Relaxed structures from a DFT study of interstitial O in amorphous In-Ga-Zn oxide (In:Ga:Zn = 3:1:1)

They can include metastable forms and reference structures, such as a clean host or a free molecule. Learned potentials proposed many of the starting structures, and made any amorphous part.

A periodic cell (Ga14In42O99Zn14), relaxed in r2SCAN:
169
Lattice="12.9995 0 0 0 12.9995 0 0 0 12.9995" pbc="T T T"
Ga 8.066 11.065 0.002
O 4.989 5.564 0.143
O 2.39 2.433 0.194
O 12.482 2.359 0.177
In 0.82 4.047 0.39
In 1.712 11.344 0.416
O 8.109 6.693 0.496
In 9.097 4.592 0.579
O 8.67 9.433 0.648
O 8.973 12.468 0.619
O 9.736 2.581 0.721
In 12.755 8.897 0.848
Zn 3.755 1.201 0.955
In 5.662 3.838 1.046
Zn 6.907 8.55 1.07
O 3.585 10.414 1.076
O 11.349 10.79 1.097
Ga 5.242 11.28 1.123
O 2.439 4.866 1.394
O 0.262 6.938 1.45
O 10.945 7.934 1.565
O 0.977 0.037 1.731
Zn 4.858 6.648 1.798
O 3.12 7.728 1.837
O 4.801 12.88 1.831
In 11.415 2.423 1.942
O 7.466 4.235 1.97
O 0.887 10.23 2.028
O 12.485 4.416 2.084
O 6.537 10.396 2.056
Ga 1.836 6.408 2.159
Ga 9.046 0.042 2.329
O 4.522 2.526 2.264
Ga 11.602 6.223 2.259
O 9.933 5.362 2.359
In 9.964 9.7 2.38
O 10.834 0.494 2.647
In 12.334 11.901 2.629
O 6.38 7.504 2.702
O 7.712 1.176 2.901
In 8.237 6.49 2.861
In 2.777 9.656 2.99
O 4.806 5.146 3.067
In 3.116 3.891 3.22
O 9.015 11.439 3.425
In 5.57 0.985 3.464
In 8.016 3.176 3.614
In 1.816 0.491 3.692
O 9.119 8.274 3.665
O 1.506 2.615 3.755
O 1.595 5.625 3.837
O 11.179 2.988 3.934
O 11.597 10.274 3.955
In 7.092 10.799 4.028
O 11.765 6.614 4.094
O 2.405 11.464 4.089
In 0.015 4.054 4.182
Zn 5.879 8.189 4.449
O 1.522 8.739 4.435
O 7.749 5.215 4.543
O 4.327 9.474 4.451
O 3.699 0.871 4.613
O 0.055 12.675 4.559
O 6.16 2.776 4.693
O 5.852 12.275 4.663
In 5.562 4.995 5.023
Zn 10.313 11.357 5.016
In 0.54 7.005 5.076
In 10.631 8.161 5.165
Ga 10.539 1.915 5.263
In 0.651 10.479 5.323
O 8.801 2.449 5.401
O 3.545 4.104 5.446
O 6.954 9.397 5.473
In 3.999 11.649 5.482
O 5.057 6.96 5.783
O 10.327 0.129 5.885
Zn 8.99 5.162 6.046
In 3.357 8.412 6.039
In 3.318 2.16 6.216
O 0.167 4.826 6.177
O 9.836 9.898 6.204
Ga 6.936 2.249 6.289
O 11.945 2.243 6.428
O 12.381 8.244 6.446
O 9.474 7.001 6.473
In 12.767 0.305 6.63
O 1.951 7.008 6.601
O 2.462 10.278 6.574
O 1.87 0.698 6.715
Zn 8.212 8.782 6.744
O 12.49 11.248 6.894
O 7.345 0.643 7.066
O 7.556 3.929 7.053
O 6.329 4.737 7.13
In 2.475 5.063 7.096
Ga 9.123 0.284 7.303
O 5.178 2.174 7.277
Ga 11.952 3.925 7.286
O 10.164 4.335 7.369
O 4.467 11.863 7.524
In 5.628 6.914 7.949
In 10.921 10.457 8.016
O 2.386 3.134 8.051
In 0.115 7.351 8.193
O 7.474 7.658 8.162
O 4.019 8.424 8.191
O 4.204 5.448 8.266
In 5.577 0.392 8.366
O 9.381 11.859 8.412
In 3.153 10.428 8.547
O 9.571 1.528 8.633
Zn 5.171 3.796 8.595
In 9.515 6.916 8.604
O 12.748 0.635 8.782
In 1.946 1.08 8.778
O 9.659 9.034 8.803
In 8.792 3.447 8.935
O 1.495 5.9 8.895
O 12.428 3.678 9.046
O 11.503 6.589 9.266
O 1.252 8.759 9.291
Zn 2.747 7.383 9.372
O 1.973 11.985 9.409
Zn 11.463 1.86 9.505
O 6.678 2.991 9.59
O 3.986 0.961 9.788
O 8.926 5.3 9.802
In 1.397 4.08 9.91
Zn 0.118 12.066 9.908
O 6.707 12.527 9.864
O 11.859 10.667 9.958
O 6.704 9.579 10.143
Ga 8.52 9.402 10.162
In 8.809 12.842 10.181
O 5.854 6.359 10.408
O 4.17 10.631 10.502
O 1.519 2.01 10.647
O 10.407 3.042 10.727
O 3.473 4.283 10.73
In 11.389 4.966 10.664
Ga 5.927 11.122 10.72
Zn 0.115 9.225 10.755
Zn 3.307 12.332 10.799
Zn 5.593 8.241 10.939
O 8.757 7.787 10.991
O 3.477 7.332 11.174
O 10.67 0.278 11.268
O 8.983 10.902 11.272
In 3.558 2.327 11.377
Ga 6.867 2.59 11.375
Ga 4.369 5.713 11.424
In 7.671 6.023 11.364
O 8.211 1.381 11.481
O 0.332 4.82 11.552
O 11.625 8.991 12.037
In 11.125 11.265 12.004
O 0.185 12.11 12.014
Ga 9.938 1.811 12.072
O 7.473 4.127 12.227
O 10.469 5.69 12.386
O 1.418 9.408 12.398
O 5.364 2.347 12.451
O 6.28 11.376 12.537
O 2.876 12.908 12.54
In 0.892 1.025 12.564
In 9.934 7.742 12.712
O 5.409 8.495 12.838
In 3.327 8.628 12.83

A periodic cell (Ga14In42O99Zn14), relaxed in HSE06:
169
Lattice="12.9995 0 0 0 12.9995 0 0 0 12.9995" pbc="T T T"
Ga 8.08 11.064 0.008
O 12.533 2.338 0.219
O 2.417 2.429 0.161
O 4.954 5.546 0.161
In 0.826 4.03 0.393
In 1.702 11.334 0.429
O 8.107 6.683 0.506
In 9.087 4.602 0.585
O 8.947 12.48 0.632
O 9.775 2.615 0.692
O 8.661 9.44 0.681
Zn 3.792 1.208 0.915
In 12.743 8.9 0.851
In 5.683 3.825 0.995
Zn 6.888 8.567 1.102
O 3.568 10.407 1.096
O 11.348 10.805 1.087
Ga 5.228 11.27 1.124
O 2.414 4.851 1.412
O 0.253 6.949 1.455
O 10.942 7.936 1.559
O 0.978 0.02 1.746
Zn 4.855 6.632 1.817
O 4.814 12.885 1.81
In 11.416 2.428 1.94
O 7.459 4.207 1.948
O 3.1 7.716 1.857
O 0.88 10.218 2.028
O 12.482 4.426 2.08
O 6.496 10.385 2.079
O 4.551 2.542 2.236
Ga 1.815 6.396 2.163
Ga 9.041 0.038 2.338
Ga 11.601 6.23 2.272
O 9.928 5.372 2.354
In 9.984 9.698 2.396
O 10.827 0.501 2.636
In 12.321 11.917 2.622
O 6.386 7.49 2.718
O 7.703 1.172 2.899
In 8.244 6.499 2.869
In 2.749 9.644 3.004
O 4.786 5.16 3.108
In 3.141 3.884 3.213
In 5.563 0.988 3.441
O 9.005 11.434 3.424
In 7.972 3.17 3.6
In 1.819 0.498 3.682
O 1.537 2.62 3.732
O 9.153 8.257 3.671
O 1.578 5.637 3.842
O 11.258 2.944 3.938
O 11.585 10.322 3.918
In 7.092 10.821 4.013
O 11.771 6.635 4.094
O 2.419 11.472 4.082
In 0.051 4.051 4.164
O 7.738 5.205 4.521
Zn 5.856 8.199 4.454
O 1.482 8.776 4.477
O 4.289 9.455 4.462
O 3.693 0.88 4.601
O 5.843 12.281 4.631
O 0.083 12.678 4.57
O 6.151 2.761 4.686
In 5.558 5.012 5.034
Zn 10.31 11.335 5.027
In 0.537 7.008 5.092
Ga 10.541 1.901 5.249
In 10.612 8.105 5.203
In 0.69 10.547 5.316
O 8.812 2.467 5.355
O 6.958 9.417 5.438
O 3.553 4.098 5.457
In 4.015 11.659 5.453
O 5.061 6.971 5.806
O 10.293 0.121 5.868
Zn 8.984 5.126 6.034
In 3.334 8.424 6.058
In 3.333 2.162 6.213
O 0.149 4.792 6.157
O 9.857 9.864 6.219
Ga 6.944 2.24 6.266
O 11.912 2.198 6.46
O 9.426 6.971 6.487
O 12.337 8.132 6.486
In 12.786 0.303 6.642
O 1.977 6.981 6.574
O 2.496 10.318 6.577
O 1.876 0.727 6.724
Zn 8.189 8.793 6.73
O 12.473 11.244 6.87
O 7.545 3.915 7.033
O 7.359 0.652 7.06
O 6.365 4.727 7.1
In 2.521 5.068 7.114
Ga 9.131 0.28 7.307
O 5.189 2.169 7.264
Ga 11.953 3.899 7.272
O 10.164 4.298 7.357
O 4.525 11.907 7.478
In 5.61 6.952 7.953
In 10.924 10.451 8.028
O 2.408 3.142 8.054
In 0.061 7.272 8.221
O 7.445 7.699 8.164
O 3.993 8.454 8.2
O 4.244 5.454 8.273
In 5.603 0.419 8.373
O 9.397 11.86 8.416
In 3.266 10.509 8.508
O 9.568 1.52 8.639
Zn 5.213 3.802 8.563
In 9.478 6.919 8.605
O 12.771 0.623 8.783
In 1.956 1.094 8.777
O 9.682 9.022 8.833
In 8.805 3.445 8.911
O 1.504 5.885 8.88
O 12.439 3.667 9.032
O 11.448 6.53 9.278
O 1.141 8.679 9.309
Zn 2.695 7.439 9.405
O 2.006 11.992 9.381
Zn 11.472 1.86 9.477
O 6.699 2.978 9.572
O 8.841 5.303 9.749
O 3.997 0.979 9.784
In 1.393 4.08 9.903
Zn 0.153 12.049 9.904
O 6.734 12.543 9.855
O 11.86 10.681 9.965
Ga 8.536 9.4 10.181
O 6.724 9.593 10.174
In 8.831 12.842 10.183
O 5.849 6.387 10.46
O 4.214 10.694 10.457
O 1.532 2.012 10.638
O 10.408 3.048 10.707
O 3.447 4.314 10.749
In 11.394 4.947 10.679
Ga 5.964 11.146 10.726
Zn 0.072 9.196 10.774
Zn 3.306 12.357 10.799
O 8.738 7.79 11.019
Zn 5.623 8.26 10.993
O 3.449 7.346 11.2
O 10.666 0.28 11.28
In 3.563 2.361 11.345
O 8.996 10.906 11.283
Ga 6.88 2.591 11.354
Ga 4.353 5.738 11.438
In 7.68 6.012 11.359
O 8.219 1.383 11.471
O 0.323 4.787 11.556
In 11.142 11.275 12.004
O 0.197 12.118 12.015
Ga 9.935 1.823 12.054
O 11.6 8.995 12.058
O 7.463 4.126 12.223
O 10.411 5.689 12.345
O 5.366 2.348 12.412
O 1.41 9.405 12.418
O 6.289 11.362 12.549
In 0.923 1.019 12.562
O 2.865 12.882 12.55
In 9.914 7.738 12.729
O 5.377 8.499 12.875
In 3.302 8.611 12.867

A periodic cell (Ga14In42O99Zn14, charge -1, net moment 1 μB), relaxed in r2SCAN:
169
Lattice="12.9995 0 0 0 12.9995 0 0 0 12.9995" pbc="T T T"
O 4.981 5.349 0.113
O 2.835 2.295 0.376
O 12.693 2.505 0.382
In 0.175 4.582 0.354
O 8.18 6.612 0.361
In 1.779 11.341 0.383
O 8.717 9.355 0.576
O 8.957 12.372 0.628
Zn 4.309 0.95 0.713
O 9.873 2.564 0.697
In 9.227 4.574 0.676
In 12.8 8.877 0.806
In 6.008 3.738 0.915
O 2.124 4.881 1.1
Zn 7.007 8.412 1.093
O 3.631 10.334 1.077
O 11.424 10.759 1.063
Ga 5.352 11.056 1.192
O 0.241 6.854 1.365
O 10.987 7.99 1.56
O 1.075 0.002 1.737
Zn 4.87 6.548 1.67
O 3.117 7.666 1.8
O 5.021 12.673 1.894
O 0.938 10.194 1.992
O 4.991 2.334 2.107
In 11.465 2.343 2.068
O 7.609 4.253 2.075
Ga 1.853 6.356 2.141
O 6.59 10.134 2.144
In 3.192 3.464 2.187
O 12.354 4.494 2.317
In 9.985 9.724 2.325
Ga 9.084 12.986 2.32
O 9.908 5.552 2.405
Ga 11.579 6.325 2.391
O 10.89 0.35 2.519
In 12.416 11.864 2.615
O 6.348 7.332 2.704
O 4.571 4.975 2.821
O 7.816 1.132 2.979
In 8.223 6.483 3.044
In 2.786 9.591 2.987
O 9.049 11.395 3.413
In 5.739 0.85 3.523
O 1.977 2.558 3.631
In 1.961 0.409 3.676
O 10.236 3.022 3.681
In 8.105 3.121 3.736
O 9.02 8.398 3.654
O 1.604 5.729 3.827
O 11.62 10.284 3.961
O 12.333 2.169 4.053
In 0.466 3.965 4.137
O 11.74 6.924 4.108
In 7.237 10.571 4.092
O 2.537 11.405 4.051
Zn 5.859 8.075 4.442
O 4.342 9.361 4.439
O 1.525 8.726 4.471
O 7.543 5.219 4.621
O 0.194 12.588 4.556
O 3.861 0.728 4.654
O 6.166 2.753 4.719
In 5.341 4.872 4.742
O 6.012 12.097 4.677
Zn 10.369 11.451 4.982
In 0.502 6.978 5.127
Ga 10.522 2.032 5.207
In 10.616 8.322 5.174
In 0.656 10.477 5.365
In 4.125 11.573 5.46
O 3.553 4.15 5.605
O 6.893 9.235 5.587
O 8.753 2.489 5.72
O 5.024 6.807 5.725
O 10.341 0.214 5.803
O 0.083 4.863 6.044
In 3.308 8.379 6
In 3.365 2.174 6.085
Zn 8.643 5.256 6.207
O 9.811 10.016 6.175
Ga 6.92 2.409 6.406
O 9.429 7.086 6.406
O 12.406 8.332 6.509
In 12.74 0.418 6.566
O 11.715 2.316 6.6
O 1.945 6.967 6.634
O 2.478 10.271 6.56
O 1.836 0.853 6.651
Zn 8.257 8.79 6.832
O 12.476 11.346 6.879
O 7.314 0.725 7.131
Ga 9.128 0.442 7.229
Ga 11.872 4.07 7.21
In 2.654 5.088 7.242
O 5.125 2.182 7.305
O 7.227 4.095 7.279
O 10.096 4.601 7.396
O 4.493 11.834 7.521
In 5.646 6.982 7.833
In 10.931 10.525 8.005
O 2.288 3.194 8.14
O 4.048 8.4 8.125
O 4.489 5.359 8.241
In 0.223 7.396 8.202
O 7.524 7.495 8.194
O 9.434 11.974 8.319
In 5.591 0.378 8.37
Zn 5.506 3.801 8.48
In 9.606 6.876 8.541
In 3.126 10.45 8.529
O 9.586 1.602 8.645
In 8.729 3.5 8.739
O 9.587 9.076 8.677
O 12.802 0.724 8.753
In 1.973 1.155 8.762
O 12.399 3.828 8.962
O 1.632 5.971 8.964
O 11.566 6.7 9.247
O 1.358 8.851 9.276
Zn 11.5 1.977 9.376
Zn 2.814 7.48 9.43
O 1.97 12.045 9.373
O 6.791 2.9 9.62
O 4.002 0.971 9.77
In 1.377 4.094 9.924
O 9.113 5.224 9.877
O 11.926 10.722 9.943
O 6.731 12.473 9.88
Zn 0.121 12.222 9.98
In 8.873 12.826 10.127
Ga 8.573 9.331 10.164
O 6.743 9.477 10.199
O 5.942 6.279 10.465
O 4.18 10.616 10.46
In 11.308 4.994 10.564
O 3.448 4.299 10.723
Zn 0.166 9.287 10.717
Ga 5.946 11.052 10.702
Zn 3.32 12.342 10.75
O 1.581 2.041 10.768
O 10.616 2.986 10.798
O 8.932 7.699 10.909
Zn 5.679 8.14 11.038
O 3.597 7.331 11.176
O 9.038 10.857 11.21
O 10.726 0.201 11.265
In 7.762 5.941 11.349
In 3.642 2.37 11.355
Ga 7.018 2.471 11.358
O 0.259 5.01 11.4
Ga 4.421 5.655 11.402
O 8.333 1.273 11.527
O 11.683 8.969 11.992
In 11.206 11.271 12.007
Ga 10.064 1.767 12.063
O 0.272 12.229 12.055
O 7.572 4.015 12.284
O 5.494 2.181 12.359
O 1.461 9.403 12.363
O 6.307 11.198 12.546
O 3.014 12.834 12.533
O 10.745 5.608 12.552
In 10.022 7.679 12.698
In 1.096 1.156 12.76
In 3.351 8.594 12.834
O 5.434 8.303 12.947
Ga 8.124 10.983 12.911

A periodic cell (Ga14In42O99Zn14, charge -1, net moment 1 μB), relaxed in r2SCAN:
169
Lattice="12.9995 0 0 0 12.9995 0 0 0 12.9995" pbc="T T T"
O 4.946 5.301 0.1
O 2.83 2.313 0.343
In 0.099 4.608 0.33
O 12.669 2.517 0.362
O 8.236 6.545 0.364
In 1.764 11.361 0.399
O 8.682 9.341 0.602
Zn 4.301 0.98 0.7
In 9.279 4.533 0.689
O 8.985 12.363 0.673
O 9.906 2.519 0.754
In 12.78 8.874 0.82
In 6.054 3.732 0.877
O 2.082 4.922 1.025
O 3.627 10.355 1.034
Zn 6.968 8.476 1.136
O 11.408 10.74 1.094
Ga 5.325 11.102 1.197
O 0.211 6.858 1.372
Zn 4.873 6.583 1.611
O 10.964 7.974 1.586
O 1.041 -0.001 1.729
O 3.096 7.698 1.772
O 5.095 12.743 1.855
O 0.921 10.191 1.999
In 11.538 2.298 2.13
O 4.996 2.384 2.078
In 3.224 3.551 2.075
O 7.625 4.255 2.064
Ga 1.848 6.376 2.104
O 6.545 10.171 2.167
O 12.368 4.489 2.346
O 9.925 5.5 2.438
Ga 11.575 6.312 2.421
In 9.951 9.705 2.352
Ga 9.098 12.994 2.366
O 10.915 0.309 2.641
O 6.355 7.337 2.682
In 12.433 11.801 2.665
O 4.555 5.045 2.804
O 7.821 1.138 3.007
In 8.219 6.457 2.991
In 2.785 9.632 2.984
O 9.006 11.382 3.438
In 5.715 0.911 3.524
O 2.134 2.643 3.621
In 1.893 0.454 3.69
O 12.979 1.972 3.741
O 10.287 2.893 3.717
In 8.158 3.134 3.722
O 9.012 8.348 3.664
O 1.628 5.747 3.795
O 2.753 11.531 3.832
O 11.54 10.215 3.999
In 0.508 3.975 4.134
O 11.736 6.904 4.141
In 7.158 10.632 4.114
Zn 5.863 8.076 4.417
O 4.342 9.349 4.417
O 1.519 8.749 4.457
O 7.559 5.224 4.604
O 0.256 12.362 4.62
O 3.836 0.809 4.671
O 6.166 2.785 4.707
In 5.348 4.884 4.709
O 5.99 12.177 4.711
Zn 10.296 11.421 5.004
In 0.528 6.975 5.094
In 10.591 8.312 5.174
Ga 10.384 1.981 5.27
In 4.071 11.668 5.441
In 0.497 10.316 5.5
O 3.564 4.189 5.611
O 6.879 9.245 5.575
O 5.031 6.815 5.711
O 8.696 2.516 5.761
O 10.28 0.176 5.865
O 0.118 4.863 6.024
In 3.306 8.415 5.975
In 3.352 2.22 6.118
Zn 8.66 5.254 6.189
O 9.785 9.995 6.228
O 11.857 2.311 6.322
Ga 6.876 2.433 6.409
O 9.441 7.076 6.446
In 12.762 0.369 6.542
O 12.447 8.399 6.47
O 2.441 10.315 6.515
O 1.838 0.844 6.643
O 1.94 6.999 6.625
Zn 8.234 8.794 6.823
O 12.425 11.341 6.984
Ga 11.897 4.011 7.146
O 7.279 0.745 7.156
In 2.671 5.122 7.238
Ga 9.068 0.4 7.291
O 5.117 2.218 7.33
O 7.213 4.132 7.279
O 10.119 4.512 7.319
O 4.469 11.857 7.507
In 5.643 7.016 7.793
O 2.291 3.197 8.099
O 4.031 8.432 8.097
In 10.876 10.541 8.071
In 0.227 7.408 8.182
O 7.507 7.545 8.206
O 4.491 5.405 8.264
In 5.568 0.388 8.383
O 9.344 11.942 8.384
Zn 5.52 3.848 8.495
In 3.113 10.471 8.498
O 9.616 1.6 8.632
In 9.586 6.909 8.573
O 12.783 0.725 8.728
In 8.738 3.493 8.687
O 9.592 9.073 8.749
In 1.956 1.152 8.751
O 12.393 3.778 8.909
O 1.631 5.978 8.948
O 11.57 6.683 9.2
O 1.343 8.857 9.271
Zn 11.5 1.952 9.425
Zn 2.817 7.497 9.418
O 1.949 12.043 9.365
O 6.815 2.905 9.605
O 3.978 0.963 9.76
O 9.137 5.211 9.848
In 1.376 4.089 9.89
O 6.703 12.483 9.91
O 11.907 10.728 9.989
Zn 0.103 12.224 9.974
Ga 8.563 9.325 10.223
In 8.85 12.81 10.192
O 6.736 9.469 10.251
O 4.164 10.62 10.45
In 11.318 4.979 10.528
O 5.964 6.251 10.49
O 1.566 2.043 10.743
O 3.45 4.293 10.678
Zn 0.159 9.29 10.73
Ga 5.927 11.049 10.72
O 10.633 2.979 10.828
Zn 3.289 12.334 10.753
O 8.934 7.673 10.928
Zn 5.695 8.105 11.069
O 3.615 7.336 11.157
O 10.725 0.2 11.281
In 3.633 2.369 11.332
Ga 7.028 2.458 11.337
O 9.032 10.852 11.261
O 0.259 5.001 11.359
Ga 4.415 5.642 11.385
In 7.786 5.902 11.355
O 8.343 1.27 11.567
O 11.669 8.946 12.006
In 11.209 11.275 12.043
Ga 10.085 1.764 12.101
O 0.264 12.237 12.052
O 5.493 2.187 12.323
O 7.615 3.982 12.277
O 1.44 9.415 12.365
O 2.999 12.854 12.529
O 10.814 5.567 12.569
O 6.304 11.184 12.562
In 10.03 7.647 12.72
In 1.079 1.171 12.758
In 3.337 8.612 12.811
O 5.418 8.233 12.984
Ga 8.116 10.991 12.958

A periodic cell (Ga14In42O99Zn14, charge -1, net moment 1 μB), relaxed in HSE06:
169
Lattice="12.9995 0 0 0 12.9995 0 0 0 12.9995" pbc="T T T"
O 5.396 8.235 0.019
O 4.927 5.28 0.131
O 2.847 2.312 0.323
In 0.122 4.569 0.33
O 8.238 6.535 0.349
O 12.708 2.493 0.393
In 1.756 11.35 0.408
O 8.671 9.342 0.636
Zn 4.325 0.989 0.666
O 9.936 2.549 0.722
In 9.283 4.547 0.687
O 8.94 12.37 0.688
In 12.773 8.876 0.822
In 6.077 3.729 0.855
O 2.075 4.913 1.035
O 3.611 10.348 1.047
O 11.398 10.746 1.105
Zn 6.951 8.485 1.165
Ga 5.304 11.106 1.196
O 0.21 6.867 1.366
Zn 4.875 6.568 1.643
O 10.967 7.977 1.572
O 1.037 12.979 1.735
O 3.085 7.693 1.79
O 5.098 12.754 1.837
O 0.912 10.183 2.001
In 11.524 2.286 2.119
O 5.012 2.4 2.053
In 3.239 3.549 2.06
O 7.637 4.231 2.053
Ga 1.836 6.374 2.098
O 6.505 10.176 2.185
O 12.362 4.493 2.323
O 9.927 5.515 2.424
Ga 11.58 6.319 2.414
In 9.963 9.689 2.369
Ga 9.096 12.977 2.378
O 10.913 0.301 2.631
O 6.375 7.324 2.697
In 12.429 11.801 2.674
O 4.527 5.044 2.84
O 7.816 1.122 3.012
In 8.232 6.452 3.014
In 2.764 9.633 3.001
O 9.001 11.361 3.441
In 5.704 0.924 3.502
O 2.1 2.635 3.553
In 1.904 0.451 3.664
O 12.967 1.982 3.737
O 10.279 2.861 3.707
In 8.153 3.114 3.709
O 9.062 8.315 3.675
O 1.613 5.754 3.785
O 2.781 11.541 3.811
O 11.55 10.233 4.004
In 0.514 3.983 4.095
O 11.756 6.924 4.126
In 7.136 10.674 4.098
Zn 5.842 8.085 4.421
O 4.305 9.33 4.434
O 1.501 8.762 4.481
O 7.561 5.208 4.594
O 0.287 12.368 4.627
O 3.819 0.827 4.656
O 6.159 2.778 4.7
In 5.35 4.88 4.716
O 5.968 12.201 4.695
Zn 10.285 11.398 5.023
In 0.531 6.961 5.099
In 10.601 8.279 5.198
Ga 10.369 1.953 5.265
In 4.063 11.692 5.425
O 6.897 9.269 5.527
In 0.474 10.314 5.511
O 3.585 4.183 5.646
O 8.683 2.504 5.73
O 5.044 6.809 5.717
O 10.226 0.16 5.859
O 0.075 4.84 5.968
In 3.267 8.43 5.988
In 3.371 2.218 6.119
Zn 8.67 5.231 6.178
O 9.811 9.96 6.249
O 11.846 2.264 6.316
Ga 6.88 2.417 6.393
In 12.801 0.365 6.548
O 9.441 7.059 6.465
O 12.457 8.365 6.476
O 2.427 10.334 6.521
O 1.951 6.968 6.614
O 1.855 0.878 6.672
Zn 8.228 8.793 6.793
O 12.392 11.348 6.967
Ga 11.897 3.982 7.116
O 7.277 0.744 7.166
Ga 9.062 0.395 7.305
O 5.122 2.209 7.328
O 7.225 4.109 7.26
O 10.122 4.464 7.287
In 2.724 5.13 7.274
O 4.481 11.881 7.475
In 5.631 7.06 7.773
O 2.304 3.221 8.131
O 4.011 8.453 8.089
In 10.869 10.553 8.092
In 0.22 7.382 8.188
O 7.492 7.578 8.19
O 4.534 5.431 8.279
In 5.572 0.391 8.386
O 9.345 11.948 8.406
Zn 5.553 3.856 8.468
In 3.148 10.518 8.473
O 9.618 1.608 8.62
In 9.575 6.936 8.582
O 12.803 0.727 8.726
In 8.745 3.493 8.664
In 1.963 1.177 8.766
O 9.609 9.08 8.781
O 12.4 3.784 8.882
O 1.642 5.983 8.949
O 11.557 6.664 9.185
O 1.297 8.827 9.279
Zn 11.505 1.966 9.385
Zn 2.799 7.529 9.448
O 1.964 12.057 9.352
O 6.84 2.93 9.6
O 3.986 0.983 9.763
O 9.131 5.217 9.814
In 1.369 4.101 9.891
O 6.71 12.483 9.905
O 11.909 10.742 9.997
Zn 0.119 12.227 9.977
Ga 8.564 9.326 10.238
In 8.852 12.794 10.214
O 6.74 9.467 10.277
O 4.184 10.664 10.404
In 11.31 4.976 10.517
O 5.976 6.256 10.554
O 1.577 2.05 10.748
O 3.436 4.322 10.704
Zn 0.145 9.286 10.743
Ga 5.94 11.053 10.722
O 10.654 2.977 10.812
Zn 3.289 12.356 10.753
O 8.933 7.674 10.936
Zn 5.709 8.105 11.117
O 3.614 7.348 11.182
O 10.708 0.184 11.306
In 3.635 2.401 11.319
Ga 7.036 2.467 11.322
In 7.813 5.89 11.347
O 9.026 10.847 11.28
O 0.236 4.968 11.365
Ga 4.417 5.655 11.416
O 8.35 1.282 11.545
O 11.658 8.963 12.023
Ga 10.086 1.774 12.079
In 11.221 11.275 12.054
O 0.27 12.236 12.061
O 5.497 2.2 12.295
O 7.622 3.981 12.272
O 1.441 9.409 12.383
O 10.774 5.58 12.527
O 2.987 12.835 12.539
O 6.298 11.172 12.568
In 10.02 7.644 12.726
In 1.105 1.158 12.763
In 3.323 8.596 12.849
Ga 8.111 10.983 12.974
